Relaxed structures: I41/amd Sn(110) on Pbcn FeAl3Si2(110)

6 cells of Sn(110) on 1 of FeAl3Si2(110), with [1-10] along [1-10]; the film is strained by +3.0% and −1.8% in the plane and −0.4% along its normal. The learned potential PET-MAD placed the film on the substrate, for up to three pairs of terminations. DFT then relaxed up to 6 Å on each side of the interface, with the rest of the substrate held and the rest of the film rigid, and the same atoms of each slab alone.

The interface (Al36Fe12Si24Sn36), relaxed in r2SCAN+rVV10:
108
Lattice="8.5032 0 0 0 9.3819 0 0 0 38.4" pbc="T T F"
Al 3.348 6.022 7.536
Si 0.722 6.118 7.516
Si 4.969 7.956 7.513
Al 7.594 8.05 7.537
Al 5.157 1.399 7.577
Si 7.695 1.514 7.591
Si 3.442 3.182 7.589
Al 0.906 3.298 7.578
Al 6.314 6.05 8.794
Al 2.065 8.019 8.796
Si 2.153 1.508 9.069
Si 6.404 3.183 9.073
Al 0.013 4.706 9.64
Al 4.269 9.364 9.637
Al 8.448 0.022 9.658
Al 4.19 4.669 9.661
Fe 4.192 7.031 9.742
Fe 8.445 7.041 9.741
Fe 0.027 2.348 9.825
Fe 4.279 2.341 9.822
Si 2.069 6.136 10.464
Si 6.325 7.935 10.461
Al 6.377 1.257 10.746
Al 2.123 3.434 10.745
Al 7.524 5.954 11.826
Si 4.931 6.157 11.828
Si 0.679 7.921 11.828
Al 3.269 8.122 11.827
Al 0.966 1.265 11.877
Si 3.553 1.467 11.894
Si 7.805 3.229 11.896
Al 5.22 3.432 11.876
Al 2.095 5.972 13.026
Al 6.346 8.101 13.026
Si 6.411 1.449 13.29
Si 2.16 3.242 13.29
Fe 4.201 7.036 13.941
Fe 8.453 7.036 13.941
Al 0.007 -0.001 13.985
Al 4.245 0.008 13.976
Al 4.268 4.691 13.976
Al 8.491 4.686 13.971
Fe 0.046 2.342 14.054
Fe 4.294 2.35 14.058
Si 6.355 6.17 14.709
Si 2.082 7.906 14.7
Al 2.159 1.3 14.974
Al 6.4 3.39 14.974
Al 3.278 5.937 16.083
Si 0.648 6.142 16.099
Si 4.941 7.935 16.062
Al 7.565 8.156 16.129
Al 5.202 1.25 16.175
Si 7.82 1.444 16.16
Si 3.574 3.238 16.182
Al 0.954 3.451 16.159
Al 6.344 5.983 17.258
Al 2.088 8.103 17.254
Si 6.404 3.26 17.538
Si 2.162 1.456 17.552
Fe 4.204 7.027 18.071
Fe 0.035 2.372 18.2
Fe 8.472 7.049 18.245
Al 0.146 0.058 18.339
Fe 4.278 2.337 18.328
Al 4.361 4.699 18.289
Al 8.384 4.69 18.307
Al 4.147 9.342 18.291
Si 2.138 6.091 18.757
Si 6.358 7.995 18.77
Al 6.397 1.269 19.053
Al 2.122 3.434 19.08
Sn 4.196 7.104 20.647
Sn 8.478 2.464 20.771
Sn 4.015 0.949 20.873
Sn 4.508 3.827 20.902
Sn 8.089 5.695 20.852
Sn 0.277 8.482 20.912
Sn 2.012 4.615 22.548
Sn 6.379 0.039 22.637
Sn 2 1.593 22.937
Sn 6.449 3.043 22.963
Sn 6.192 6.434 22.963
Sn 2.209 7.597 22.974
Sn 8.406 0.741 24.888
Sn 4.193 2.364 24.937
Sn 0.009 4 24.877
Sn 4.153 5.409 24.865
Sn 8.447 7.049 24.916
Sn 4.24 8.701 24.863
Sn 2.073 0.02 26.921
Sn 6.325 1.584 26.921
Sn 2.073 3.148 26.921
Sn 6.325 4.711 26.921
Sn 2.073 6.275 26.921
Sn 6.325 7.838 26.921
Sn 4.202 0.779 29.043
Sn 8.454 2.343 29.043
Sn 4.202 3.906 29.043
Sn 8.454 5.47 29.043
Sn 4.202 7.034 29.043
Sn 8.454 8.597 29.043
Sn 6.341 0.037 30.987
Sn 2.089 1.601 30.987
Sn 6.341 3.165 30.987
Sn 2.089 4.728 30.987
Sn 6.341 6.292 30.987
Sn 2.089 7.856 30.987

The strained slab of I41/amd Sn(110) alone (Sn36), relaxed in r2SCAN+rVV10:
36
Lattice="8.5032 0 0 0 9.3819 0 0 0 24" pbc="T T F"
Sn 4.413 1.322 6.859
Sn 0.159 2.888 6.86
Sn 4.408 4.449 6.862
Sn 0.161 6.015 6.857
Sn 4.41 7.576 6.861
Sn 0.16 9.142 6.858
Sn 2.146 1.42 8.806
Sn 6.396 2.992 8.808
Sn 2.143 4.548 8.81
Sn 6.399 6.119 8.806
Sn 2.143 7.674 8.808
Sn 6.399 9.246 8.807
Sn 8.471 1.09 10.981
Sn 4.22 2.66 10.981
Sn 8.47 4.217 10.982
Sn 4.221 5.788 10.981
Sn 8.47 7.345 10.98
Sn 4.221 8.915 10.981
Sn 6.264 1.532 13.014
Sn 2.012 3.096 13.014
Sn 6.264 4.66 13.014
Sn 2.012 6.223 13.014
Sn 6.264 7.787 13.014
Sn 2.012 9.351 13.014
Sn 4.141 0.727 15.136
Sn 8.393 2.291 15.136
Sn 4.141 3.855 15.136
Sn 8.393 5.418 15.136
Sn 4.141 6.982 15.136
Sn 8.393 8.546 15.136
Sn 2.028 1.549 17.08
Sn 6.28 3.113 17.08
Sn 2.028 4.677 17.08
Sn 6.28 6.24 17.08
Sn 2.028 7.804 17.08
Sn 6.28 9.368 17.08

The interface (Al36Fe12Si24Sn36), relaxed in r2SCAN+rVV10:
108
Lattice="8.5032 0 0 0 9.3819 0 0 0 38.4" pbc="T T F"
Al 2.096 6.083 7.273
Al 6.35 8.009 7.294
Si 6.357 1.518 7.659
Si 2.105 3.166 7.656
Al 0.033 0.019 7.851
Al 4.275 4.673 7.855
Al 8.431 4.706 7.893
Al 4.173 9.37 7.887
Fe 4.192 7.021 8.164
Fe 8.445 7.054 8.165
Fe 4.263 2.338 8.279
Fe 0.015 2.356 8.28
Si 6.313 6.098 8.792
Si 2.064 7.972 8.799
Al 2.126 1.182 9.108
Al 6.377 3.51 9.102
Al 5.207 1.233 10.217
Al 0.961 3.463 10.218
Al 3.277 5.915 10.15
Si 0.662 6.174 10.171
Si 4.915 7.907 10.172
Al 7.525 8.165 10.151
Si 7.801 1.49 10.268
Si 3.551 3.21 10.27
Al 6.354 6.001 11.353
Al 2.103 8.075 11.36
Si 2.149 1.498 11.644
Si 6.401 3.19 11.643
Al 4.249 0 12.341
Al 8.5 0 12.341
Al 4.249 4.691 12.341
Al 8.5 4.691 12.341
Fe 4.2 7.036 12.292
Fe 8.451 7.036 12.292
Fe 0.046 2.345 12.389
Fe 4.297 2.345 12.389
Si 2.087 6.14 13.04
Si 6.339 7.933 13.04
Al 6.404 1.281 13.304
Al 2.152 3.41 13.304
Al 7.527 5.964 14.43
Si 4.948 6.132 14.42
Si 0.684 7.942 14.426
Al 3.264 8.102 14.424
Al 0.968 1.273 14.491
Si 3.559 1.454 14.505
Si 7.809 3.241 14.511
Al 5.228 3.416 14.486
Al 2.093 5.965 15.585
Al 6.354 8.101 15.587
Si 6.419 1.451 15.877
Si 2.165 3.235 15.872
Fe 4.184 7.026 16.535
Al 8.481 0.004 16.573
Al 0.038 4.694 16.591
Al 4.227 4.683 16.562
Fe 8.442 7.036 16.567
Al 4.289 9.371 16.563
Fe 4.306 2.329 16.667
Fe 0.053 2.357 16.665
Si 6.332 6.131 17.269
Si 2.097 7.942 17.26
Al 2.163 1.289 17.561
Al 6.409 3.385 17.591
Si 0.795 6.226 18.64
Si 5.056 7.848 18.582
Al 5.207 1.207 18.743
Si 7.75 1.361 18.682
Si 3.505 3.334 18.656
Al 3.257 5.948 18.66
Al 7.516 8.118 18.67
Al 0.961 3.441 18.754
Sn 4.588 3.638 21.043
Sn 0.259 1.847 21.109
Sn 0.188 4.935 21.088
Sn 4.423 6.746 21.052
Sn 4.456 0.355 21.197
Sn 0.12 8.061 21.165
Sn 6.734 2.973 23.022
Sn 2.427 4.399 23.018
Sn 6.627 6.108 23.047
Sn 2.448 1.298 23.13
Sn 2.327 7.521 23.082
Sn 6.593 9.233 23.154
Sn 0.271 0.493 25.118
Sn 4.586 2.052 25.138
Sn 0.328 3.614 25.143
Sn 4.491 5.173 25.142
Sn 4.515 8.274 25.134
Sn 0.253 6.718 25.162
Sn 6.687 1.323 27.185
Sn 2.436 2.886 27.185
Sn 6.687 4.45 27.185
Sn 2.436 6.014 27.185
Sn 6.687 7.577 27.185
Sn 2.436 9.141 27.185
Sn 4.565 0.518 29.306
Sn 0.313 2.082 29.306
Sn 4.565 3.645 29.306
Sn 0.313 5.209 29.306
Sn 4.565 6.773 29.306
Sn 0.313 8.336 29.306
Sn 2.452 1.34 31.25
Sn 6.703 2.904 31.25
Sn 2.452 4.467 31.25
Sn 6.703 6.031 31.25
Sn 2.452 7.595 31.25
Sn 6.703 9.158 31.25
